Relaxed surfaces of Sb4O4BrF3 (P-1)

Miller indices refer to the conventional cell with roughly a = 15.8 Å, b = 4.9 Å, c = 5.6 Å, alpha = 90.0°, beta = 101.1°, gamma = 93.3°. A slab's termination, or an adsorbate's site, needn't be the most stable one. Unless it was free, the lattice is the bulk crystal's, which may come from another functional.

A (100) slab (2 Br, 6 F, 8 O and 8 Sb atoms), relaxed in r2SCAN+rVV10:
24
Lattice="4.8053 0 0 -0.1041 5.674 0 0 0 28.1276" pbc="T T F"
Br 1.651 4.223 7.124
F 0.248 1.432 7.975
Sb 1.926 1.078 8.979
Sb 4.707 3.827 9.143
O 0.707 5.461 10.018
O 1.241 2.663 10.069
O 3.14 1.287 11.108
O 3.679 4.115 11.174
Sb 4.437 0.127 12.099
Sb 2.389 2.879 12.098
F 3.929 2.436 13.33
F 2.813 5.341 13.314
F 1.503 1.901 14.814
F 0.387 4.806 14.798
Sb -0.017 1.442 16.029
Sb 1.926 4.363 16.03
O 1.28 0.282 17.02
O 0.637 3.128 16.954
O 3.609 1.782 18.109
O 3.074 4.58 18.058
Sb 4.414 3.416 18.985
Sb 2.493 0.49 19.149
F 4.172 0.136 20.153
Br 2.664 3.02 21.003

A (100) slab (2 Br, 6 F, 8 O and 8 Sb atoms), relaxed in r2SCAN+rVV10:
24
Lattice="4.8053 0 0 -0.1041 5.674 0 0 0 28.5489" pbc="T T F"
F 1.54 1.931 7.183
F 0.364 4.849 7.196
Sb 0.022 1.438 8.363
Sb 1.921 4.367 8.378
O 0.666 3.125 9.316
O 1.285 0.286 9.384
O 3.628 1.774 10.447
O 3.082 4.576 10.387
Sb 4.425 3.414 11.319
Sb 2.499 0.49 11.49
F 4.17 0.122 12.496
Br 2.666 2.996 13.326
Br 1.368 0.14 15.223
F 4.669 3.015 16.053
Sb 1.535 2.647 17.059
Sb 4.31 5.397 17.23
O 0.406 1.363 18.102
O 0.848 4.235 18.162
O 3.368 0.012 19.233
O 2.749 2.851 19.165
Sb 4.012 1.699 20.186
Sb 2.009 4.444 20.171
F 2.494 1.206 21.366
F 3.566 3.962 21.352
